Relaxed crystal structures

AcNbO4 (I41/a), relaxed in PBE0:
{"group": "I4_1/a", "origin": 2, "cell": {"a": 5.504, "c": 12.067}, "sites": [["Ac", "4b", 0, 0.25, 0.625], ["Nb", "4a", 0, 0.25, 0.125], ["O", "16f", 0.1479, 0.0075, 0.2073]]}

AcNbO4 (Cmc21), relaxed in PBE0:
{"group": "Cmc2_1", "cell": {"a": 3.981, "b": 14.592, "c": 5.839}, "sites": [["Ac", "4a", 0, 0.1615, 0], ["Nb", "4a", 0, 0.4142, 0.0456], ["O", "4a", 0, 0.0813, 0.5826], ["O", "4a", 0, 0.3027, 0.2453], ["O", "4a", 0, 0.3397, 0.7895], ["O", "4a", 0, 0.4689, 0.3952]]}
